Relaxed structures from a DFT study of the fcc Ir(111) / 1 atomic plane of bcc W(110) / fcc Ir(111) junction

They can include metastable forms and reference structures, such as a clean host or a free molecule. Learned potentials proposed many of the starting structures, and made any amorphous part.

The stack (Ir150W14), relaxed in r2SCAN under constraints:
164
Lattice="8.1821 0 0 1.4145 11.8735 0 0 0 36" pbc="T T F"
Ir 2.726 1.594 6.5
Ir 5.453 1.594 6.5
Ir 8.181 1.594 6.5
Ir 1.372 3.968 6.5
Ir 4.1 3.968 6.5
Ir 6.827 3.968 6.5
Ir 2.746 6.343 6.5
Ir 5.473 6.343 6.5
Ir 8.201 6.343 6.5
Ir 1.393 8.718 6.5
Ir 4.12 8.718 6.5
Ir 6.847 8.718 6.5
Ir 2.766 11.092 6.5
Ir 5.494 11.092 6.5
Ir 8.221 11.092 6.5
Ir 1.36 0.8 8.713
Ir 4.088 0.8 8.713
Ir 6.815 0.8 8.713
Ir 2.734 3.175 8.713
Ir 5.462 3.175 8.713
Ir 8.189 3.175 8.713
Ir 1.381 5.549 8.713
Ir 4.108 5.549 8.713
Ir 6.835 5.549 8.713
Ir 2.755 7.924 8.713
Ir 5.482 7.924 8.713
Ir 8.209 7.924 8.713
Ir 1.401 10.299 8.713
Ir 4.128 10.299 8.713
Ir 6.856 10.299 8.713
Ir 2.722 0.003 10.894
Ir 5.449 0.005 10.9
Ir 8.178 0.006 10.9
Ir 1.366 2.381 10.895
Ir 4.1 2.381 10.894
Ir 6.824 2.378 10.905
Ir 2.742 4.753 10.899
Ir 5.468 4.753 10.902
Ir 8.199 4.753 10.902
Ir 1.39 7.132 10.902
Ir 4.116 7.131 10.901
Ir 6.843 7.129 10.904
Ir 2.764 9.507 10.904
Ir 5.49 9.508 10.904
Ir 8.218 9.506 10.902
Ir 2.734 1.588 13.126
Ir 5.458 1.584 13.109
Ir 8.191 1.584 13.109
Ir 1.383 3.961 13.107
Ir 4.105 3.961 13.108
Ir 6.835 3.962 13.117
Ir 2.754 6.337 13.111
Ir 5.481 6.337 13.109
Ir 8.209 6.335 13.109
Ir 1.401 8.713 13.113
Ir 4.128 8.712 13.116
Ir 6.856 8.714 13.111
Ir 2.773 11.09 13.111
Ir 5.502 11.09 13.11
Ir 8.229 11.087 13.114
Ir 1.389 0.81 15.38
Ir 4.074 0.81 15.38
Ir 6.822 0.797 15.38
Ir 2.742 3.142 15.376
Ir 5.46 3.16 15.386
Ir 8.204 3.161 15.387
Ir 1.388 5.537 15.384
Ir 4.115 5.536 15.385
Ir 6.843 5.536 15.39
Ir 2.763 7.917 15.394
Ir 5.487 7.917 15.392
Ir 8.216 7.917 15.395
Ir 1.408 10.297 15.389
Ir 4.136 10.308 15.388
Ir 6.862 10.296 15.389
W 5.412 1.574 17.571
W 8.236 1.574 17.571
W 1.424 3.901 17.571
W 4.065 3.905 17.571
W 6.834 3.935 17.571
W 2.754 6.31 17.571
W 5.475 6.322 17.571
W 8.215 6.317 17.571
W 1.407 8.727 17.571
W 4.127 8.737 17.571
W 6.849 8.728 17.571
W 8.229 11.117 17.571
W 2.796 11.158 17.571
W 5.48 11.161 17.571
Ir 2.763 7.917 19.747
Ir 5.487 7.917 19.749
Ir 8.216 7.917 19.747
Ir 1.389 0.81 19.761
Ir 4.074 0.81 19.761
Ir 6.822 0.797 19.761
Ir 2.742 3.142 19.765
Ir 5.461 3.16 19.756
Ir 8.204 3.161 19.754
Ir 1.388 5.537 19.757
Ir 4.115 5.536 19.756
Ir 6.843 5.536 19.752
Ir 1.409 10.297 19.752
Ir 4.136 10.308 19.754
Ir 6.862 10.296 19.752
Ir 2.734 1.588 22.015
Ir 5.458 1.584 22.032
Ir 8.191 1.584 22.032
Ir 1.383 3.961 22.034
Ir 4.105 3.961 22.034
Ir 6.835 3.962 22.024
Ir 2.754 6.337 22.03
Ir 5.481 6.337 22.032
Ir 8.209 6.335 22.032
Ir 1.401 8.712 22.028
Ir 4.128 8.712 22.026
Ir 6.856 8.713 22.03
Ir 2.774 11.09 22.03
Ir 5.503 11.09 22.031
Ir 8.23 11.087 22.028
Ir 2.723 0.003 24.247
Ir 5.449 0.005 24.241
Ir 8.178 0.006 24.241
Ir 1.366 2.381 24.246
Ir 4.1 2.381 24.247
Ir 6.824 2.378 24.236
Ir 2.743 4.753 24.242
Ir 5.469 4.753 24.239
Ir 8.199 4.752 24.239
Ir 1.391 7.131 24.239
Ir 4.116 7.131 24.24
Ir 6.844 7.128 24.237
Ir 2.764 9.507 24.238
Ir 5.49 9.508 24.238
Ir 8.218 9.506 24.239
Ir 1.361 0.8 26.428
Ir 4.088 0.8 26.428
Ir 6.815 0.8 26.428
Ir 2.734 3.174 26.428
Ir 5.462 3.174 26.428
Ir 8.189 3.174 26.428
Ir 1.381 5.549 26.428
Ir 4.108 5.549 26.428
Ir 6.836 5.549 26.428
Ir 2.755 7.924 26.428
Ir 5.482 7.924 26.428
Ir 8.21 7.924 26.428
Ir 1.401 10.298 26.428
Ir 4.129 10.298 26.428
Ir 6.856 10.298 26.428
Ir 2.726 1.593 28.641
Ir 5.453 1.593 28.641
Ir 8.181 1.593 28.641
Ir 1.373 3.968 28.641
Ir 4.1 3.968 28.641
Ir 6.827 3.968 28.641
Ir 2.746 6.343 28.641
Ir 5.474 6.343 28.641
Ir 8.201 6.343 28.641
Ir 1.393 8.717 28.641
Ir 4.12 8.717 28.641
Ir 6.848 8.717 28.641
Ir 2.767 11.092 28.641
Ir 5.494 11.092 28.641
Ir 8.221 11.092 28.641

The stack (Ir150W14), relaxed in r2SCAN under constraints:
164
Lattice="8.1821 0 0 1.4145 11.8735 0 0 0 36" pbc="T T F"
Ir 2.726 1.594 6.5
Ir 5.453 1.594 6.5
Ir 8.181 1.594 6.5
Ir 1.372 3.968 6.5
Ir 4.1 3.968 6.5
Ir 6.827 3.968 6.5
Ir 2.746 6.343 6.5
Ir 5.473 6.343 6.5
Ir 8.201 6.343 6.5
Ir 1.393 8.718 6.5
Ir 4.12 8.718 6.5
Ir 6.847 8.718 6.5
Ir 2.766 11.092 6.5
Ir 5.494 11.092 6.5
Ir 8.221 11.092 6.5
Ir 1.36 0.8 8.713
Ir 4.088 0.8 8.713
Ir 6.815 0.8 8.713
Ir 2.734 3.175 8.713
Ir 5.462 3.175 8.713
Ir 8.189 3.175 8.713
Ir 1.381 5.549 8.713
Ir 4.108 5.549 8.713
Ir 6.835 5.549 8.713
Ir 2.755 7.924 8.713
Ir 5.482 7.924 8.713
Ir 8.209 7.924 8.713
Ir 1.401 10.299 8.713
Ir 4.128 10.299 8.713
Ir 6.856 10.299 8.713
Ir 2.723 0.005 10.9
Ir 5.45 0.006 10.9
Ir 8.178 0.01 10.906
Ir 1.369 2.377 10.895
Ir 4.096 2.38 10.894
Ir 6.823 2.377 10.896
Ir 2.746 4.756 10.896
Ir 5.467 4.755 10.897
Ir 8.198 4.756 10.891
Ir 1.395 7.132 10.899
Ir 4.116 7.124 10.914
Ir 6.839 7.131 10.897
Ir 2.764 9.505 10.906
Ir 5.489 9.501 10.903
Ir 8.22 9.507 10.901
Ir 2.735 1.588 13.099
Ir 5.46 1.588 13.099
Ir 8.19 1.608 13.116
Ir 1.376 3.963 13.098
Ir 4.108 3.958 13.097
Ir 6.84 3.963 13.098
Ir 2.737 6.324 13.12
Ir 5.498 6.327 13.12
Ir 8.209 6.33 13.1
Ir 1.401 8.712 13.105
Ir 4.129 8.709 13.111
Ir 6.857 8.712 13.104
Ir 2.774 11.089 13.107
Ir 5.502 11.087 13.104
Ir 8.23 11.088 13.105
Ir 1.376 0.792 15.406
Ir 4.098 0.798 15.409
Ir 6.819 0.791 15.406
Ir 2.731 3.174 15.402
Ir 5.485 3.177 15.4
Ir 8.198 3.162 15.387
Ir 1.397 5.545 15.39
Ir 4.117 5.532 15.404
Ir 6.841 5.541 15.39
Ir 2.766 7.92 15.411
Ir 5.493 7.92 15.411
Ir 8.218 7.898 15.402
Ir 1.409 10.291 15.415
Ir 4.139 10.29 15.416
Ir 6.868 10.292 15.412
W 0.004 0.025 17.604
W 2.726 0.018 17.603
W 5.465 0.013 17.602
W 1.334 2.436 17.601
W 4.106 2.402 17.599
W 6.875 2.432 17.601
W 2.701 4.76 17.601
W 5.532 4.76 17.6
W 1.375 7.049 17.601
W 6.877 7.045 17.601
W 4.126 7.09 17.605
W 2.766 9.481 17.603
W 5.505 9.479 17.603
W 8.227 9.47 17.601
Ir 1.37 0.798 19.782
Ir 4.097 0.799 19.776
Ir 6.824 0.799 19.781
Ir 2.735 3.174 19.78
Ir 5.48 3.175 19.781
Ir 8.198 3.192 19.793
Ir 1.369 5.524 19.788
Ir 4.118 5.536 19.786
Ir 6.866 5.524 19.788
Ir 2.763 7.91 19.777
Ir 5.493 7.911 19.777
Ir 8.219 7.898 19.779
Ir 1.408 10.291 19.772
Ir 4.139 10.291 19.772
Ir 6.868 10.291 19.774
Ir 8.206 4.746 22.044
Ir 2.73 -0.001 22.06
Ir 1.375 2.373 22.063
Ir 4.105 2.373 22.054
Ir 6.834 2.373 22.063
Ir 2.75 4.751 22.061
Ir 5.481 4.75 22.061
Ir 1.399 7.118 22.059
Ir 4.125 7.121 22.056
Ir 6.852 7.119 22.061
Ir 2.771 9.495 22.056
Ir 5.499 9.494 22.057
Ir 8.227 9.496 22.055
Ir 1.418 11.871 22.058
Ir 6.874 11.871 22.06
Ir 2.741 1.582 24.267
Ir 5.471 1.582 24.268
Ir 8.197 1.582 24.271
Ir 1.392 3.954 24.275
Ir 4.116 3.957 24.265
Ir 6.84 3.954 24.275
Ir 2.762 6.329 24.269
Ir 5.491 6.33 24.27
Ir 8.218 6.332 24.276
Ir 1.409 8.701 24.266
Ir 4.136 8.703 24.267
Ir 6.864 8.701 24.266
Ir 2.782 11.077 24.267
Ir 5.511 11.08 24.265
Ir 8.238 11.078 24.268
Ir 1.377 0.786 26.457
Ir 4.104 0.786 26.457
Ir 6.832 0.786 26.457
Ir 2.751 3.161 26.457
Ir 5.478 3.161 26.457
Ir 8.206 3.161 26.457
Ir 1.397 5.535 26.457
Ir 4.125 5.535 26.457
Ir 6.852 5.535 26.457
Ir 2.771 7.91 26.457
Ir 5.499 7.91 26.457
Ir 8.226 7.91 26.457
Ir 1.418 10.285 26.457
Ir 4.145 10.285 26.457
Ir 6.872 10.285 26.457
Ir 1.385 2.367 28.67
Ir 4.113 2.367 28.67
Ir 6.84 2.367 28.67
Ir 2.759 4.742 28.67
Ir 5.487 4.742 28.67
Ir 8.214 4.742 28.67
Ir 1.406 7.117 28.67
Ir 4.133 7.117 28.67
Ir 6.861 7.117 28.67
Ir 2.78 9.491 28.67
Ir 5.507 9.491 28.67
Ir 8.234 9.491 28.67
Ir 1.426 11.866 28.67
Ir 4.153 11.866 28.67
Ir 6.881 11.866 28.67

The stack (Ir150W14), relaxed in r2SCAN under constraints:
164
Lattice="8.1821 0 0 1.4145 11.8735 0 0 0 36" pbc="T T F"
Ir 2.726 1.594 6.5
Ir 5.453 1.594 6.5
Ir 8.181 1.594 6.5
Ir 1.372 3.968 6.5
Ir 4.1 3.968 6.5
Ir 6.827 3.968 6.5
Ir 2.746 6.343 6.5
Ir 5.473 6.343 6.5
Ir 8.201 6.343 6.5
Ir 1.393 8.718 6.5
Ir 4.12 8.718 6.5
Ir 6.847 8.718 6.5
Ir 2.766 11.092 6.5
Ir 5.494 11.092 6.5
Ir 8.221 11.092 6.5
Ir 1.36 0.8 8.713
Ir 4.088 0.8 8.713
Ir 6.815 0.8 8.713
Ir 2.734 3.175 8.713
Ir 5.462 3.175 8.713
Ir 8.189 3.175 8.713
Ir 1.381 5.549 8.713
Ir 4.108 5.549 8.713
Ir 6.835 5.549 8.713
Ir 2.755 7.924 8.713
Ir 5.482 7.924 8.713
Ir 8.209 7.924 8.713
Ir 1.401 10.299 8.713
Ir 4.128 10.299 8.713
Ir 6.856 10.299 8.713
Ir 2.72 0.004 10.902
Ir 5.451 0.004 10.902
Ir 8.176 0.004 10.899
Ir 1.368 2.382 10.902
Ir 4.095 2.38 10.905
Ir 6.824 2.383 10.903
Ir 2.742 4.759 10.904
Ir 5.47 4.757 10.903
Ir 8.197 4.759 10.904
Ir 1.389 7.128 10.894
Ir 4.115 7.13 10.9
Ir 6.844 7.131 10.901
Ir 2.766 9.506 10.894
Ir 5.49 9.503 10.905
Ir 8.215 9.506 10.895
Ir 2.732 1.589 13.109
Ir 5.461 1.588 13.11
Ir 8.188 1.589 13.112
Ir 1.379 3.964 13.115
Ir 4.107 3.966 13.112
Ir 6.835 3.965 13.114
Ir 2.754 6.341 13.109
Ir 5.481 6.339 13.114
Ir 8.207 6.342 13.111
Ir 1.4 8.714 13.126
Ir 4.125 8.71 13.109
Ir 6.856 8.709 13.109
Ir 2.772 11.087 13.107
Ir 5.501 11.088 13.116
Ir 8.23 11.087 13.107
Ir 1.366 0.789 15.388
Ir 4.093 0.788 15.393
Ir 6.82 0.789 15.388
Ir 2.737 3.17 15.395
Ir 5.466 3.17 15.398
Ir 8.197 3.17 15.398
Ir 4.112 5.549 15.393
Ir 1.386 5.562 15.391
Ir 6.842 5.551 15.393
Ir 2.74 7.937 15.381
Ir 5.487 7.925 15.384
Ir 8.236 7.937 15.381
Ir 1.407 10.269 15.376
Ir 4.125 10.286 15.389
Ir 6.87 10.287 15.39
W 2.725 1.574 17.567
W 5.465 1.569 17.566
W 8.186 1.562 17.565
W 1.378 3.991 17.568
W 4.099 3.982 17.566
W 6.839 3.98 17.566
W 2.728 6.416 17.568
W 5.479 6.371 17.564
W 8.229 6.413 17.568
W 4.073 8.701 17.569
W 6.904 8.701 17.569
W 2.73 11.029 17.568
W 8.271 11.024 17.568
W 5.499 11.059 17.57
Ir 1.371 0.796 19.763
Ir 4.092 0.79 19.76
Ir 6.814 0.796 19.763
Ir 2.736 3.17 19.757
Ir 5.466 3.171 19.753
Ir 8.195 3.17 19.754
Ir 4.111 5.541 19.758
Ir 6.839 5.541 19.758
Ir 1.386 5.564 19.767
Ir 2.764 7.919 19.779
Ir 5.487 7.93 19.765
Ir 8.207 7.917 19.78
Ir 1.407 10.3 19.783
Ir 4.119 10.284 19.769
Ir 6.874 10.287 19.768
Ir 4.105 7.135 22.048
Ir 6.866 7.137 22.048
Ir 2.729 0 22.069
Ir 5.453 0 22.069
Ir 1.373 2.374 22.063
Ir 4.101 2.374 22.065
Ir 6.829 2.373 22.062
Ir 2.746 4.749 22.065
Ir 8.203 4.75 22.064
Ir 5.475 4.752 22.058
Ir 1.395 7.131 22.069
Ir 2.764 9.499 22.07
Ir 5.495 9.503 22.072
Ir 8.228 9.499 22.07
Ir 1.413 11.854 22.052
Ir 2.739 1.583 24.268
Ir 5.465 1.583 24.269
Ir 8.193 1.578 24.262
Ir 1.383 3.954 24.268
Ir 4.114 3.961 24.265
Ir 6.838 3.957 24.262
Ir 2.764 6.331 24.271
Ir 5.487 6.338 24.254
Ir 8.208 6.33 24.27
Ir 1.405 8.706 24.278
Ir 4.136 8.707 24.271
Ir 6.857 8.706 24.272
Ir 2.779 11.084 24.272
Ir 5.506 11.082 24.274
Ir 8.234 11.085 24.274
Ir 1.373 0.789 26.454
Ir 4.1 0.789 26.454
Ir 6.827 0.789 26.454
Ir 2.746 3.163 26.454
Ir 5.474 3.163 26.454
Ir 8.201 3.163 26.454
Ir 1.393 5.538 26.454
Ir 4.12 5.538 26.454
Ir 6.848 5.538 26.454
Ir 2.767 7.913 26.454
Ir 5.494 7.913 26.454
Ir 8.221 7.913 26.454
Ir 1.413 10.287 26.454
Ir 4.141 10.287 26.454
Ir 6.868 10.287 26.454
Ir 1.381 2.37 28.668
Ir 4.108 2.37 28.668
Ir 6.836 2.37 28.668
Ir 2.755 4.744 28.668
Ir 5.482 4.744 28.668
Ir 8.21 4.744 28.668
Ir 1.401 7.119 28.668
Ir 4.129 7.119 28.668
Ir 6.856 7.119 28.668
Ir 2.775 9.494 28.668
Ir 5.503 9.494 28.668
Ir 8.23 9.494 28.668
Ir 1.422 11.868 28.668
Ir 4.149 11.868 28.668
Ir 6.876 11.868 28.668

The stack (Ir150W14), relaxed in r2SCAN under constraints:
164
Lattice="8.1821 0 0 1.4145 11.8735 0 0 0 36" pbc="T T F"
Ir 2.726 1.594 6.5
Ir 5.453 1.594 6.5
Ir 8.181 1.594 6.5
Ir 1.372 3.968 6.5
Ir 4.1 3.968 6.5
Ir 6.827 3.968 6.5
Ir 2.746 6.343 6.5
Ir 5.473 6.343 6.5
Ir 8.201 6.343 6.5
Ir 1.393 8.718 6.5
Ir 4.12 8.718 6.5
Ir 6.847 8.718 6.5
Ir 2.766 11.092 6.5
Ir 5.494 11.092 6.5
Ir 8.221 11.092 6.5
Ir 1.36 0.8 8.713
Ir 4.088 0.8 8.713
Ir 6.815 0.8 8.713
Ir 2.734 3.175 8.713
Ir 5.462 3.175 8.713
Ir 8.189 3.175 8.713
Ir 1.381 5.549 8.713
Ir 4.108 5.549 8.713
Ir 6.835 5.549 8.713
Ir 2.755 7.924 8.713
Ir 5.482 7.924 8.713
Ir 8.209 7.924 8.713
Ir 1.401 10.299 8.713
Ir 4.128 10.299 8.713
Ir 6.856 10.299 8.713
Ir 2.724 0.007 10.898
Ir 5.45 0.005 10.895
Ir 8.176 0.006 10.898
Ir 1.369 2.379 10.906
Ir 4.095 2.38 10.894
Ir 6.825 2.381 10.894
Ir 2.745 4.753 10.902
Ir 5.47 4.754 10.898
Ir 8.196 4.753 10.901
Ir 1.389 7.13 10.901
Ir 4.118 7.131 10.9
Ir 6.843 7.13 10.899
Ir 2.764 9.506 10.9
Ir 5.492 9.509 10.903
Ir 8.216 9.508 10.904
Ir 2.739 1.583 13.112
Ir 5.462 1.588 13.126
Ir 8.184 1.583 13.111
Ir 1.381 3.961 13.118
Ir 4.112 3.961 13.111
Ir 6.832 3.96 13.111
Ir 2.754 6.339 13.11
Ir 5.482 6.337 13.113
Ir 8.21 6.339 13.109
Ir 1.402 8.712 13.113
Ir 4.128 8.711 13.114
Ir 6.856 8.714 13.118
Ir 2.776 11.087 13.116
Ir 5.501 11.091 13.115
Ir 8.231 11.092 13.114
Ir 1.368 0.791 15.36
Ir 4.117 0.809 15.387
Ir 6.803 0.809 15.389
Ir 5.469 3.144 15.382
Ir 2.75 3.162 15.365
Ir 8.19 3.161 15.363
Ir 1.389 5.538 15.368
Ir 4.118 5.541 15.364
Ir 6.842 5.54 15.364
Ir 2.762 7.918 15.375
Ir 5.492 7.918 15.374
Ir 8.216 7.917 15.372
Ir 1.411 10.295 15.37
Ir 4.135 10.296 15.371
Ir 6.864 10.306 15.369
W 2.773 1.589 17.587
W 8.152 1.588 17.587
W 1.38 3.93 17.58
W 4.144 3.897 17.586
W 6.801 3.9 17.585
W 2.765 6.313 17.585
W 5.482 6.304 17.588
W 8.2 6.317 17.585
W 1.393 8.737 17.589
W 4.14 8.734 17.589
W 6.857 8.747 17.586
W 2.777 11.12 17.594
W 5.539 11.151 17.589
W 8.196 11.154 17.588
Ir 2.735 0.016 19.81
Ir 5.456 0.033 19.792
Ir 8.175 0.015 19.809
Ir 1.375 2.386 19.813
Ir 4.123 2.368 19.785
Ir 6.808 2.368 19.786
Ir 5.475 4.744 19.805
Ir 2.746 4.755 19.804
Ir 8.204 4.754 19.803
Ir 1.395 7.132 19.799
Ir 4.124 7.134 19.802
Ir 6.847 7.133 19.799
Ir 2.769 9.513 19.806
Ir 5.497 9.511 19.809
Ir 8.222 9.51 19.81
Ir 5.463 1.589 22.047
Ir 2.741 1.594 22.062
Ir 8.186 1.593 22.062
Ir 1.382 3.963 22.057
Ir 4.108 3.958 22.06
Ir 6.839 3.959 22.059
Ir 2.756 6.339 22.061
Ir 5.484 6.337 22.056
Ir 8.212 6.34 22.059
Ir 1.403 8.712 22.063
Ir 4.13 8.712 22.064
Ir 6.858 8.714 22.061
Ir 2.777 11.09 22.055
Ir 5.507 11.09 22.063
Ir 8.227 11.089 22.063
Ir 1.374 0.798 24.267
Ir 4.1 0.797 24.279
Ir 6.83 0.797 24.279
Ir 2.749 3.171 24.275
Ir 5.475 3.172 24.278
Ir 8.201 3.17 24.275
Ir 1.394 5.545 24.273
Ir 4.123 5.542 24.27
Ir 6.848 5.542 24.27
Ir 2.768 7.921 24.272
Ir 5.496 7.92 24.275
Ir 8.222 7.919 24.273
Ir 1.413 10.298 24.271
Ir 4.144 10.297 24.272
Ir 6.869 10.297 24.276
Ir 0.008 0.002 26.46
Ir 2.736 0.002 26.46
Ir 5.463 0.002 26.46
Ir 1.382 2.377 26.46
Ir 4.11 2.377 26.46
Ir 6.837 2.377 26.46
Ir 2.756 4.752 26.46
Ir 5.484 4.752 26.46
Ir 8.211 4.752 26.46
Ir 1.403 7.126 26.46
Ir 4.13 7.126 26.46
Ir 6.857 7.126 26.46
Ir 2.776 9.501 26.46
Ir 5.504 9.501 26.46
Ir 8.231 9.501 26.46
Ir 2.744 1.583 28.673
Ir 5.472 1.583 28.673
Ir 8.199 1.583 28.673
Ir 1.391 3.958 28.673
Ir 4.118 3.958 28.673
Ir 6.845 3.958 28.673
Ir 2.765 6.333 28.673
Ir 5.492 6.333 28.673
Ir 8.219 6.333 28.673
Ir 1.411 8.707 28.673
Ir 4.138 8.707 28.673
Ir 6.866 8.707 28.673
Ir 2.785 11.082 28.673
Ir 5.512 11.082 28.673
Ir 8.24 11.082 28.673

One of the parted halves (Ir75W14), relaxed in r2SCAN with the first 30 atoms held:
89
Lattice="8.1821 0 0 1.4145 11.8735 0 0 0 36" pbc="T T F"
Ir 2.726 1.594 6.5
Ir 5.453 1.594 6.5
Ir 8.181 1.594 6.5
Ir 1.372 3.968 6.5
Ir 4.1 3.968 6.5
Ir 6.827 3.968 6.5
Ir 2.746 6.343 6.5
Ir 5.473 6.343 6.5
Ir 8.201 6.343 6.5
Ir 1.393 8.718 6.5
Ir 4.12 8.718 6.5
Ir 6.847 8.718 6.5
Ir 2.766 11.092 6.5
Ir 5.494 11.092 6.5
Ir 8.221 11.092 6.5
Ir 1.36 0.8 8.713
Ir 4.088 0.8 8.713
Ir 6.815 0.8 8.713
Ir 2.734 3.175 8.713
Ir 5.462 3.175 8.713
Ir 8.189 3.175 8.713
Ir 1.381 5.549 8.713
Ir 4.108 5.549 8.713
Ir 6.835 5.549 8.713
Ir 2.755 7.924 8.713
Ir 5.482 7.924 8.713
Ir 8.209 7.924 8.713
Ir 1.401 10.299 8.713
Ir 4.128 10.299 8.713
Ir 6.856 10.299 8.713
Ir 0 0.002 10.901
Ir 2.726 0.001 10.893
Ir 5.452 0.002 10.9
Ir 1.371 2.38 10.893
Ir 4.101 2.379 10.893
Ir 6.827 2.375 10.902
Ir 2.745 4.752 10.897
Ir 5.472 4.752 10.899
Ir 8.203 4.751 10.9
Ir 1.395 7.13 10.902
Ir 4.119 7.129 10.902
Ir 6.848 7.127 10.903
Ir 2.767 9.505 10.902
Ir 5.494 9.505 10.902
Ir 8.221 9.504 10.903
Ir 2.739 1.587 13.124
Ir 5.465 1.579 13.106
Ir 8.194 1.579 13.107
Ir 1.387 3.962 13.105
Ir 4.112 3.962 13.104
Ir 6.84 3.962 13.106
Ir 2.759 6.335 13.114
Ir 5.485 6.337 13.109
Ir 8.216 6.337 13.112
Ir 1.403 8.71 13.118
Ir 4.132 8.707 13.116
Ir 6.861 8.712 13.117
Ir 2.779 11.084 13.113
Ir 5.508 11.085 13.109
Ir 8.236 11.085 13.117
Ir 1.398 0.803 15.389
Ir 4.082 0.806 15.39
Ir 6.83 0.799 15.39
Ir 2.748 3.138 15.386
Ir 5.466 3.156 15.369
Ir 8.215 3.156 15.371
Ir 1.395 5.527 15.404
Ir 4.125 5.527 15.404
Ir 6.851 5.533 15.405
Ir 2.772 7.907 15.418
Ir 5.496 7.908 15.413
Ir 8.226 7.912 15.416
Ir 1.421 10.293 15.414
Ir 4.146 10.302 15.383
Ir 6.868 10.293 15.411
W 5.427 1.572 17.521
W 8.246 1.564 17.522
W 1.428 3.9 17.528
W 4.072 3.907 17.526
W 6.842 3.908 17.497
W 2.763 6.29 17.542
W 5.491 6.316 17.542
W 8.218 6.312 17.539
W 1.415 8.713 17.549
W 4.138 8.737 17.532
W 6.861 8.722 17.543
W 2.801 11.136 17.532
W 8.239 11.128 17.537
W 5.497 11.152 17.531

One of the parted halves (Ir75), relaxed in r2SCAN with the first 30 atoms held:
75
Lattice="8.1821 0 0 1.4145 11.8735 0 0 0 36" pbc="T T F"
Ir 1.361 0.8 26.428
Ir 4.088 0.8 26.428
Ir 6.815 0.8 26.428
Ir 2.734 3.174 26.428
Ir 5.462 3.174 26.428
Ir 8.189 3.174 26.428
Ir 1.381 5.549 26.428
Ir 4.108 5.549 26.428
Ir 6.836 5.549 26.428
Ir 2.755 7.924 26.428
Ir 5.482 7.924 26.428
Ir 8.21 7.924 26.428
Ir 1.401 10.298 26.428
Ir 4.129 10.298 26.428
Ir 6.856 10.298 26.428
Ir 2.726 1.593 28.641
Ir 5.453 1.593 28.641
Ir 8.181 1.593 28.641
Ir 1.373 3.968 28.641
Ir 4.1 3.968 28.641
Ir 6.827 3.968 28.641
Ir 2.746 6.343 28.641
Ir 5.474 6.343 28.641
Ir 8.201 6.343 28.641
Ir 1.393 8.717 28.641
Ir 4.12 8.717 28.641
Ir 6.848 8.717 28.641
Ir 2.767 11.092 28.641
Ir 5.494 11.092 28.641
Ir 8.221 11.092 28.641
Ir 1.366 0.792 19.855
Ir 4.095 0.791 19.856
Ir 6.823 0.792 19.856
Ir 2.741 3.166 19.855
Ir 5.467 3.166 19.856
Ir 8.197 3.167 19.855
Ir 1.387 5.542 19.855
Ir 4.115 5.54 19.855
Ir 6.843 5.541 19.855
Ir 2.762 7.917 19.855
Ir 5.488 7.916 19.855
Ir 8.217 7.915 19.855
Ir 1.407 10.29 19.856
Ir 4.136 10.29 19.856
Ir 6.862 10.291 19.856
Ir 2.733 1.587 22.017
Ir 5.46 1.587 22.018
Ir 8.187 1.588 22.016
Ir 1.38 3.962 22.017
Ir 4.107 3.961 22.016
Ir 6.835 3.961 22.017
Ir 2.753 6.336 22.017
Ir 5.481 6.336 22.017
Ir 8.207 6.336 22.016
Ir 1.4 8.711 22.017
Ir 4.127 8.71 22.016
Ir 6.855 8.711 22.017
Ir 2.774 11.086 22.017
Ir 5.501 11.085 22.017
Ir 8.229 11.086 22.017
Ir 2.723 0.006 24.228
Ir 5.451 0.006 24.228
Ir 8.178 0.006 24.228
Ir 1.37 2.381 24.228
Ir 4.097 2.381 24.228
Ir 6.825 2.381 24.228
Ir 2.744 4.755 24.228
Ir 5.471 4.756 24.227
Ir 8.199 4.756 24.228
Ir 1.39 7.13 24.228
Ir 4.117 7.13 24.227
Ir 6.845 7.13 24.228
Ir 2.764 9.505 24.227
Ir 5.491 9.504 24.227
Ir 8.219 9.505 24.227
